Relaxed structures: In0.9375Ga0.0625As/AlAs0.4375Sb0.5625 on InAs(001)

Each layer is strained to the substrate's lattice, and an alloy is one quasirandom cell.

A superlattice of the two layers (Al24As33GaIn23Sb15), relaxed in r2SCAN:
96
Lattice="8.6069 0 0 0 8.6069 0 0 0 35.4736" pbc="T T T"
In 0.031 4.223 0.703
In 4.308 0.019 0.832
In 0 0.071 0.757
In 4.272 4.285 0.775
As 6.474 4.281 2.228
As 2.133 0.031 2.307
As 6.478 0.021 2.298
As 2.132 4.269 2.297
In 6.458 2.169 3.806
In 6.478 6.436 3.753
In 2.132 6.453 3.772
In 2.15 2.152 3.867
As 4.331 2.156 5.349
As 4.311 6.45 5.254
As 8.602 6.45 5.296
As 8.58 2.156 5.356
In 4.329 4.338 6.824
In 8.582 4.328 6.84
In 4.332 8.571 6.817
In 8.58 8.581 6.833
As 2.156 4.307 8.298
As 2.156 8.603 8.297
As 6.452 4.407 8.392
As 6.452 8.502 8.391
In 2.153 2.154 9.8
In 6.455 2.152 9.798
In 2.153 6.452 9.803
Ga 6.454 6.454 9.8
As 4.408 6.449 11.208
As 8.503 6.449 11.207
As 4.307 2.158 11.302
As 8.604 2.157 11.306
In 4.34 4.329 12.78
In 8.57 4.333 12.786
In 4.325 8.582 12.756
In 8.586 8.576 12.763
As 2.156 8.576 14.245
As 2.155 4.334 14.252
As 6.451 8.598 14.292
As 6.451 4.315 14.352
In 2.149 2.15 15.728
In 6.456 2.123 15.815
In 2.169 6.457 15.802
In 6.44 6.488 15.848
As 0.027 2.132 17.306
As 4.274 2.129 17.307
As 0.019 6.481 17.33
As 4.286 6.476 17.386
Al 0.089 0.006 18.639
Al 0.002 4.304 18.551
Al 4.302 4.271 18.59
Al 4.208 0.032 18.675
As 2.131 0.03 20.063
Sb 6.47 0.024 20.115
Sb 2.135 4.288 20.082
Sb 6.474 4.277 20.119
Al 2.143 6.572 21.448
Al 2.067 2.051 21.534
Al 6.456 6.459 21.623
Al 6.572 2.144 21.704
As 0.078 2.131 23.035
Sb 4.256 2.135 23.062
Sb 0.061 6.468 23.074
Sb 4.235 6.473 23.073
Al 0.116 0.121 24.496
Al 0.13 4.176 24.472
Al 4.177 0.008 24.622
Al 4.161 4.296 24.593
Sb 6.487 4.268 25.949
As 2.105 0.035 25.982
Sb 6.489 0.036 25.951
As 2.104 4.267 25.978
Al 2.043 6.455 27.25
Al 2.132 2.151 27.346
Al 6.591 6.469 27.43
Al 6.46 2.137 27.529
As 0.053 2.139 28.748
As 4.24 2.13 28.734
As 0.073 6.475 28.756
Sb 4.26 6.467 28.752
Al 0.042 4.299 30.025
Al 0.116 0.014 30.101
Al 4.267 4.171 30.129
Al 4.171 0.123 30.201
Sb 6.482 0.04 31.561
As 2.107 0.053 31.603
Sb 2.117 4.275 31.646
Sb 6.493 4.259 31.572
Al 2.149 6.585 32.985
Al 2.024 2.046 33.113
Al 6.447 6.46 33.051
Al 6.599 2.14 33.175
Sb 4.295 2.125 34.517
Sb 0.016 6.477 34.537
Sb 4.278 6.483 34.548
As 0.025 2.12 34.574
